Relaxed surfaces of SrY2Zr6N9 (R-3m)

Miller indices refer to the conventional cell with roughly a = 3.3 Å, c = 75.5 Å. A slab's termination, or an adsorbate's site, needn't be the most stable one. Unless it was free, the lattice is the bulk crystal's, which may come from another functional.

A (0001) slab (18 N, 2 Sr, 4 Y and 12 Zr atoms), relaxed in r2SCAN:
36
Lattice="3.2954 0 0 0 5.7078 0 0 0 40.3987" pbc="T T F"
Sr 0 0.121 7.869
N 1.648 4.819 9.444
N 0 1.827 9.608
Zr 0 3.74 10.522
Zr 1.648 0.952 10.71
N 1.648 2.874 11.916
N 0 5.658 11.964
Zr 1.648 4.754 13.336
Zr 0 1.897 13.357
N 1.648 2.857 14.699
N 0 5.702 14.711
Y 1.648 0.951 16.077
Y 0 3.803 16.077
N 0 1.902 17.624
N 1.648 4.755 17.622
Zr 0 0.001 18.887
Zr 1.648 2.854 18.889
N 1.648 0.951 20.199
N 0 3.805 20.199
Zr 0 1.902 21.512
Zr 1.648 4.757 21.51
N 0 0 22.774
N 1.648 2.855 22.776
Y 1.648 0.952 24.322
Y 0 3.807 24.322
N 0 1.908 25.688
N 1.648 4.754 25.7
Zr 0 0.006 27.042
Zr 1.648 2.857 27.063
N 0 1.952 28.435
N 1.648 4.736 28.482
Zr 1.648 0.951 29.689
Zr 0 3.871 29.877
N 0 0.075 30.791
N 1.648 2.792 30.955
Sr 0 1.782 32.53

A (0001) slab with Sr beyond the crystal's formula (9 N, 2 Sr, 2 Y and 6 Zr atoms), relaxed in r2SCAN:
19
Lattice="3.2954 0 0 -1.6477 2.8539 0 0 0 40.3987" pbc="T T F"
Sr 0 0 7.816
N 0 1.903 9.447
Zr 1.648 0.951 10.704
N 0 0 11.939
Zr 0 1.903 13.337
N 0 0 14.701
Y 1.648 0.951 16.098
N 0 1.903 17.614
Zr 0 0 18.893
N 1.648 0.951 20.199
Zr 0 1.903 21.506
N 0 0 22.785
Y 1.648 0.951 24.301
N 0 1.903 25.697
Zr 0 0 27.062
N 0 1.903 28.46
Zr 1.648 0.951 29.695
N 0 0 30.952
Sr 0 1.903 32.583
